Relaxed point defects in Hf2Al3C4 (P63/mmc)

Each is one defect in a periodic cell, named by the atoms that it adds and removes. Nearby atoms may have rearranged, and its site needn't be the most stable one. Unless it was free, the lattice is the bulk crystal's, which may come from another functional.

One interstitial Cl atom (Al42C56ClHf28), relaxed in r2SCAN with the lattice free:
127
Lattice="-6.649 -5.7936 0.0085 -8.3114 2.8971 -0.0038 0.0008 0.0317 -22.1923" pbc="T T T"
C -8.31 -2.89 -22.157
C -9.99 0.01 -22.152
C -11.634 -2.899 -22.137
C -4.994 -2.899 -22.135
C -6.663 -0.002 -22.123
C -3.33 0.019 -22.136
C -8.322 2.902 -22.119
Hf -9.977 -1.919 -20.881
Hf -6.665 -1.935 -20.855
Hf -3.327 -1.916 -20.851
Hf -8.325 -4.812 -20.849
Hf -13.292 -1.928 -20.84
Hf -8.331 0.954 -20.848
Hf -4.989 0.974 -20.845
C -9.981 -3.857 -19.37
C -11.638 -0.96 -19.354
C -8.325 -0.965 -19.363
C -4.99 -0.959 -19.357
C -6.658 -3.845 -19.271
C -1.685 -0.966 -19.305
C -6.645 1.928 -19.271
Al -8.332 2.9 -18.655
Al -11.598 -2.872 -18.621
Al -8.36 -2.871 -18.621
Al -4.961 -2.868 -18.625
Al -9.981 -0.02 -18.625
Al -6.659 -0.038 -18.628
Al -3.354 0.029 -18.619
Al -6.657 -3.855 -16.751
Al -6.655 1.937 -16.775
Al -1.669 -0.959 -16.683
C -11.643 -2.885 -16.617
C -8.319 -2.886 -16.616
C -4.995 -2.885 -16.619
C -9.981 0.012 -16.62
C -6.658 0.012 -16.623
C -3.333 0.013 -16.618
C -8.317 2.909 -16.641
Al -9.981 -3.855 -16.469
Al -11.644 -0.959 -16.539
Al -8.319 -0.96 -16.512
Al -4.996 -0.959 -16.529
Al -11.688 -2.893 -14.609
Al -8.277 -2.901 -14.606
Al -5.026 -2.904 -14.609
Al -9.983 0.041 -14.609
Al -3.309 -0.011 -14.605
Al -6.657 0.055 -14.613
Al -8.306 2.913 -14.638
C -9.982 -3.852 -13.976
C -11.649 -0.952 -13.95
C -8.315 -0.951 -13.961
C -4.998 -0.956 -13.953
C -6.654 -3.863 -13.873
C -1.656 -0.95 -13.899
C -6.667 1.951 -13.877
Hf -8.308 -4.82 -12.384
Hf -13.315 -1.912 -12.37
Hf -9.98 -1.914 -12.409
Hf -6.651 -1.91 -12.382
Hf -3.336 -1.918 -12.382
Hf -8.317 0.995 -12.38
Hf -4.998 0.988 -12.394
C -6.657 -5.774 -11.088
C -11.644 -2.876 -11.119
C -8.315 -2.877 -11.126
C -4.996 -2.874 -11.095
C -9.984 0.012 -11.12
C -6.653 0.025 -11.11
C -3.331 0.012 -11.125
Hf -9.979 -3.841 -9.879
Hf -11.626 -0.96 -9.86
Hf -8.318 -0.958 -9.858
Hf -4.987 -0.921 -9.866
Hf -6.68 -3.842 -9.842
Hf -1.676 -0.957 -9.845
Hf -6.65 1.957 -9.845
C -9.984 -1.931 -8.382
C -8.322 -4.792 -8.331
C -8.327 0.978 -8.263
C -4.979 0.989 -8.317
C -13.3 -1.919 -8.18
C -6.714 -1.884 -8.239
C -3.276 -1.883 -8.237
Al -4.994 -2.813 -7.714
Al -11.558 -2.906 -7.599
Al -8.407 -2.904 -7.605
Al -9.946 -0.078 -7.622
Al -0.077 0.006 -7.621
Al -6.638 0.075 -7.641
Al -3.309 0.09 -7.625
Al -13.299 -1.887 -5.973
Al -6.711 -1.885 -5.926
Al -3.275 -1.885 -5.925
C -4.994 -2.725 -5.754
Al -8.335 0.972 -5.736
C -11.654 -2.907 -5.563
C -8.319 -2.878 -5.563
C -9.989 -0.009 -5.576
C -6.668 0.02 -5.578
C -3.309 0.023 -5.566
Al -4.993 0.967 -5.606
C -8.307 2.889 -5.583
Al -8.287 -4.8 -5.504
Al -9.998 -1.932 -5.336
Cl -5.014 -4.106 -3.857
Al -4.992 -2.013 -3.802
Al -11.612 -3.051 -3.482
Al -8.222 -2.865 -3.517
Al -10.045 0.049 -3.528
Al -6.748 0.043 -3.53
Al -3.253 0.034 -3.509
Al -8.377 2.748 -3.508
C -10.008 -1.942 -2.901
C -8.251 -4.802 -2.816
C -4.981 0.885 -2.789
C -3.316 -1.854 -2.728
C -6.667 -1.841 -2.732
C -8.375 0.921 -2.736
C -13.305 -2.211 -2.478
Hf -8.325 -0.971 -1.25
Hf -9.965 -3.887 -1.221
Hf -6.663 -3.904 -1.181
Hf -11.638 -0.991 -1.196
Hf -4.994 -0.982 -1.202
Hf -1.681 -0.995 -1.206
Hf -6.663 1.845 -1.18
